Relaxed point defects in Sn3S4 (C2/m)

Each is one defect in a periodic cell, named by the atoms that it adds and removes. Nearby atoms may have rearranged, and its site needn't be the most stable one. Unless it was free, the lattice is the bulk crystal's, which may come from another functional.

P in place of one S atom (PS31Sn24, charge -1), relaxed in r2SCAN+rVV10:
56
Lattice="2.3287 7.5315 -5.846 2.3287 -7.5315 -5.846 -12.6977 0 -6.7256" pbc="T T T"
Sn -4.783 -0.004 -16.569
Sn -6.172 -1.892 -13.975
Sn -6.168 1.886 -13.979
S -3.472 -0.001 -13.76
S -7.82 -3.8 -13.356
P -7.803 0.001 -13.407
S -7.821 3.79 -13.36
Sn -10.256 -0.001 -12.659
Sn -10.357 -3.763 -12.565
Sn -10.358 3.766 -12.565
Sn -2.889 -1.888 -12.134
Sn -2.891 1.888 -12.135
Sn 4.65 -0.002 -11.678
S -5.411 -5.654 -11.341
S -5.401 -1.903 -11.337
S -5.403 1.894 -11.338
S -5.412 5.651 -11.339
S -9.813 1.892 -10.95
S -9.772 -5.652 -10.95
S -9.813 -1.892 -10.949
Sn -7.165 -0.006 -10.884
S 2.075 0.003 -10.883
S -9.77 5.651 -10.946
Sn -7.106 -3.776 -10.716
Sn -7.108 3.768 -10.722
S -2.24 -3.769 -10.512
S -2.256 0 -10.521
S -2.239 3.77 -10.512
Sn 0.363 -1.887 -10.306
Sn 0.362 1.89 -10.304
Sn -8.421 -1.876 -8.139
Sn -8.421 1.868 -8.141
S -5.729 -3.736 -7.913
S -5.779 0 -7.881
S -5.731 3.737 -7.913
Sn -0.918 -3.778 -7.672
Sn -0.888 0.001 -7.655
Sn -0.919 3.78 -7.673
S 1.716 -5.656 -7.45
S 1.661 -1.916 -7.47
S -10.127 -0.001 -7.511
S 1.662 1.917 -7.47
S 1.716 5.656 -7.455
S -2.634 -5.654 -7.076
S -2.597 -1.878 -7.067
S -2.595 1.88 -7.068
S -2.636 5.656 -7.078
Sn -5.165 -1.875 -6.279
Sn -5.166 1.876 -6.278
S -0.243 -3.776 -5.051
S -0.196 0.002 -5.058
S -0.243 3.775 -5.051
S -4.555 -0.001 -4.643
Sn -1.905 -1.861 -4.451
Sn -1.908 1.863 -4.451
Sn -3.265 0.001 -1.823

P in place of one S atom (PS31Sn24, charge +1), loosely relaxed in r2SCAN+rVV10:
56
Lattice="2.3287 7.5315 -5.846 2.3287 -7.5315 -5.846 -12.6977 0 -6.7256" pbc="T T T"
Sn -4.759 -0.001 -16.602
P -3.812 0 -13.896
Sn -6.03 -1.835 -13.771
Sn -6.03 1.834 -13.77
S -7.746 -3.725 -13.453
S -7.746 3.725 -13.453
S -7.781 -0.001 -13.401
Sn -10.347 -3.752 -12.582
Sn -10.347 3.752 -12.582
Sn -2.828 -1.857 -12.183
Sn -2.826 1.856 -12.183
S -5.444 -5.64 -11.315
S -5.444 5.639 -11.315
S -5.461 -1.87 -11.219
S -5.46 1.869 -11.218
S -9.506 -5.637 -10.964
S -9.673 -1.876 -10.961
S -9.674 1.875 -10.962
S -9.506 5.635 -10.964
S 2.166 0 -10.891
Sn -7.169 -3.777 -10.752
Sn -7.169 3.775 -10.752
Sn -7.221 0 -10.706
S -2.263 -3.736 -10.579
S -2.264 3.735 -10.579
S -2.186 -0.001 -10.529
Sn 0.406 -1.865 -10.354
Sn 0.407 1.864 -10.352
Sn -8.377 -1.91 -8.082
Sn -8.376 1.908 -8.081
S -5.995 -3.75 -7.95
S -5.994 3.748 -7.951
S -5.943 0 -7.908
Sn -0.879 -3.765 -7.685
Sn -0.951 0 -7.722
Sn -0.879 3.764 -7.684
S -10.079 -0.001 -7.641
S 1.754 -5.648 -7.458
S 1.728 -1.879 -7.469
S 1.729 1.878 -7.469
S 1.754 5.647 -7.459
S -2.577 -5.674 -7.138
S -2.633 -1.896 -7.111
S -2.633 1.895 -7.111
S -2.578 5.673 -7.138
Sn -12.592 -0.001 -6.755
Sn -5.181 -1.887 -6.303
Sn -5.18 1.886 -6.303
Sn 2.287 -0.001 -5.851
S -0.204 -3.77 -5.065
S -0.249 0 -5.06
S -0.204 3.769 -5.066
S -4.606 -0.001 -4.699
Sn -1.939 -1.899 -4.49
Sn -1.938 1.898 -4.489
Sn -3.125 -0.001 -1.811

P in place of one S atom (PS31Sn24, atomic moments summing to 0.6 μB), relaxed in r2SCAN+rVV10:
56
Lattice="2.3287 7.5315 -5.846 2.3287 -7.5315 -5.846 -12.6977 0 -6.7256" pbc="T T T"
Sn -4.753 -0.001 -16.571
Sn -6.041 -1.833 -13.824
P -3.703 -0.001 -13.832
Sn -6.043 1.831 -13.825
S -7.787 -3.729 -13.388
S -7.809 -0.001 -13.367
S -7.786 3.728 -13.388
Sn -10.366 3.755 -12.576
Sn -2.851 -1.867 -12.162
Sn -2.854 1.865 -12.161
S -5.428 -5.639 -11.347
S -5.428 5.637 -11.346
S -5.448 -1.896 -11.247
S -5.449 1.894 -11.247
S -9.668 -5.634 -10.97
S -9.769 -1.878 -10.954
S -9.769 1.875 -10.954
S -9.668 5.632 -10.97
S 2.119 -0.001 -10.905
Sn -7.16 -3.788 -10.715
Sn -7.179 -0.001 -10.703
Sn -7.16 3.787 -10.715
S -2.256 -3.745 -10.56
S -2.256 3.743 -10.56
S -2.173 -0.001 -10.505
Sn 0.381 -1.868 -10.338
Sn 0.378 1.864 -10.34
Sn -8.428 -1.9 -8.117
Sn -8.429 1.898 -8.118
S -5.844 -3.735 -7.925
S -5.822 -0.001 -7.915
S -5.844 3.733 -7.925
Sn -0.901 -3.761 -7.686
Sn -0.957 -0.002 -7.715
Sn -0.9 3.758 -7.686
S -10.126 -0.001 -7.586
S 1.728 -5.648 -7.464
S 1.714 -1.88 -7.466
S 1.714 1.877 -7.466
S 1.728 5.646 -7.464
S -2.599 -5.66 -7.125
S -2.626 -1.893 -7.082
S -2.626 1.89 -7.082
S -2.598 5.657 -7.124
Sn -12.639 -0.001 -6.736
Sn -5.188 -1.878 -6.299
Sn -5.189 1.876 -6.299
Sn 2.332 -3.757 -5.85
Sn 2.284 -0.001 -5.842
S -0.236 -3.772 -5.068
S -0.261 -0.001 -5.054
S -0.235 3.768 -5.068
S -4.596 -0.001 -4.678
Sn -1.938 -1.895 -4.462
Sn -1.94 1.893 -4.463
Sn -3.175 -0.001 -1.824

One Sn vacancy (S36Sn26), relaxed in r2SCAN+rVV10:
62
Lattice="0 -11.2973 0 -9.8419 5.6486 5.4061 6.986 -11.2973 -17.5379" pbc="T T T"
Sn 6.979 -18.804 -17.521
Sn 1.287 -14.97 -13.574
S 3.195 -17.726 -13.506
S -0.509 -16.858 -13.405
Sn 1.585 -11.199 -13.421
S 4.041 -9.668 -13.238
S 4.119 -13.387 -13.123
S -0.138 -9.299 -13.056
S -0.347 -13.071 -12.917
Sn 1.041 -7.223 -12.638
Sn -2.755 -16.907 -12.055
Sn -2.866 -9.357 -12.048
Sn 4.413 -7.74 -11.618
Sn 4.141 -14.884 -11.186
S 1.756 -15.376 -10.945
S 2.106 -11.429 -10.819
S -2.249 -15.026 -10.458
S -2.275 -11.266 -10.487
S -2.095 -7.489 -10.513
S 2.039 -7.525 -10.452
Sn 0.279 -13.331 -10.324
Sn 0.586 -9.566 -9.862
Sn -1.063 -11.36 -7.699
Sn -0.962 -7.551 -7.727
Sn -0.974 -3.822 -7.668
S 1.753 -13.237 -7.487
S 1.807 -9.432 -7.492
S 1.766 -5.597 -7.482
S -2.74 -13.244 -7.071
S -2.607 -9.418 -7.099
S -2.642 -5.72 -6.957
Sn -5.127 -5.745 -6.14
Sn 2.318 -11.368 -5.881
S -0.226 -11.347 -5.07
S -0.163 -7.573 -5.051
S -0.215 -3.746 -5.02
S -4.686 -11.279 -4.915
S -4.626 -3.79 -4.558
Sn -1.923 -9.444 -4.543
Sn -1.957 -1.915 -4.476
S -4.74 -7.524 -4.364
Sn -1.739 -5.681 -4.304
Sn -3.19 -7.531 -1.786
Sn -3.2 -3.758 -1.776
Sn -3.059 -11.292 -1.736
S -0.621 -9.414 -1.587
S -0.528 -5.581 -1.615
S -0.635 -1.846 -1.567
S -4.945 -5.644 -1.321
S -4.862 -9.434 -1.2
S -4.893 -1.846 -1.241
Sn -7.435 -9.424 -0.451
Sn -7.488 -1.79 -0.465
S -2.563 -7.47 0.81
S -2.562 -3.77 0.846
S -2.517 0.014 0.853
S -6.905 -3.748 1.085
S -6.812 -7.527 1.178
S -6.87 0.011 1.215
Sn -4.413 -5.646 1.289
Sn -4.293 -1.856 1.355
Sn -4.246 1.923 1.409

One interstitial H atom (HS32Sn24, charge +1), relaxed in r2SCAN+rVV10:
57
Lattice="2.3287 7.5315 -5.846 2.3287 -7.5315 -5.846 -12.6977 0 -6.7256" pbc="T T T"
Sn -4.892 0.003 -16.68
H -2.067 0.005 -14.477
Sn -6.222 -1.911 -14.087
Sn -6.222 1.914 -14.087
S -3.287 -0.002 -13.874
S -7.823 -3.782 -13.39
S -7.85 0.001 -13.397
S -7.823 3.786 -13.389
Sn -2.828 -1.976 -12.067
Sn -2.829 1.978 -12.069
S -5.394 -1.842 -11.458
S -5.394 1.845 -11.458
S -5.45 -5.663 -11.347
S -5.45 5.668 -11.345
S -9.749 -5.639 -10.971
S -9.76 -1.874 -10.965
S -9.76 1.877 -10.965
S -9.749 5.641 -10.97
S 2.113 0.002 -10.861
Sn -7.075 -3.731 -10.781
Sn -7.105 0.002 -10.795
Sn -7.074 3.735 -10.78
S -2.324 0.002 -10.553
S -2.296 -3.816 -10.447
S -2.297 3.816 -10.446
Sn 0.422 -1.881 -10.251
Sn 0.421 1.882 -10.251
Sn -8.414 -1.876 -8.127
Sn -8.417 1.879 -8.129
S -5.76 -3.75 -7.892
S -5.785 0 -7.9
S -5.759 3.754 -7.893
Sn -0.949 3.758 -7.65
Sn -0.95 -3.757 -7.65
S -10.155 0.001 -7.583
Sn -0.952 0.001 -7.649
S 1.707 -5.638 -7.456
S 1.709 -1.88 -7.472
S 1.708 1.882 -7.471
S 1.706 5.64 -7.456
S -2.624 -5.647 -7.037
S -2.644 -1.877 -7.032
S -2.644 1.879 -7.032
S -2.624 5.647 -7.038
Sn -5.2 -1.863 -6.266
Sn -5.201 1.865 -6.268
Sn 2.31 0.001 -5.85
Sn 2.306 -3.744 -5.845
Sn 2.306 3.746 -5.845
S -0.234 0 -5.053
S -0.234 -3.761 -5.024
S -0.235 3.762 -5.024
S -4.666 0.002 -4.612
Sn -1.925 -1.882 -4.418
Sn -1.926 1.882 -4.419
Sn -3.237 0 -1.785
Sn -0.008 0.001 -0.024

One interstitial H atom (HS32Sn24, charge -1), loosely relaxed in r2SCAN+rVV10:
57
Lattice="2.3287 7.5315 -5.846 2.3287 -7.5315 -5.846 -12.6977 0 -6.7256" pbc="T T T"
Sn -6.138 -1.931 -14.019
Sn -5.955 1.866 -13.929
S -3.438 -0.004 -13.798
S -7.784 -3.853 -13.358
S -7.753 0.01 -13.412
S -7.719 3.756 -13.366
Sn -10.343 0.014 -12.623
Sn -10.334 3.712 -12.576
Sn -10.333 7.438 -12.631
Sn -2.845 -1.903 -12.188
Sn -2.818 1.886 -12.143
S -5.367 -5.638 -11.361
S -5.389 -1.889 -11.375
S -5.349 1.862 -11.348
S -5.391 5.624 -11.33
S -9.726 -1.839 -11.027
S -9.727 1.827 -10.971
S 2.048 0.016 -10.918
S -9.638 5.413 -10.883
Sn -7.093 -0.021 -10.808
Sn -7.186 3.75 -10.768
Sn -7.051 7.511 -10.809
S -10.031 -5.291 -10.725
Sn -7.088 -3.753 -10.743
S -2.218 -0.019 -10.555
S -2.256 -3.746 -10.524
S -2.247 3.777 -10.51
Sn 0.338 -1.83 -10.34
Sn 0.4 1.914 -10.323
H -10.437 -4.279 -9.9
Sn -8.313 1.839 -8.161
Sn -8.304 -1.886 -8.124
S -5.774 -3.745 -7.893
S -5.767 -0.004 -7.91
S -5.721 3.748 -7.939
Sn -0.859 -3.722 -7.695
Sn -0.957 0.028 -7.685
Sn -0.866 3.791 -7.684
S 1.619 -5.463 -7.57
S 1.763 -1.805 -7.558
S -9.996 -0.019 -7.587
S 1.77 1.889 -7.509
S 1.784 5.525 -7.525
S -2.61 -5.609 -7.103
S -2.651 -1.838 -7.08
S -2.609 1.916 -7.077
S -2.627 5.653 -7.125
Sn -5.14 -1.851 -6.254
Sn -5.146 1.895 -6.279
Sn 2.347 -3.679 -5.977
S -0.25 -3.708 -5.089
S -0.199 0.022 -5.081
S -0.222 3.818 -5.087
S -4.593 0.038 -4.63
Sn -1.931 -1.845 -4.463
Sn -1.847 1.933 -4.423
Sn -3.258 0.031 -1.838
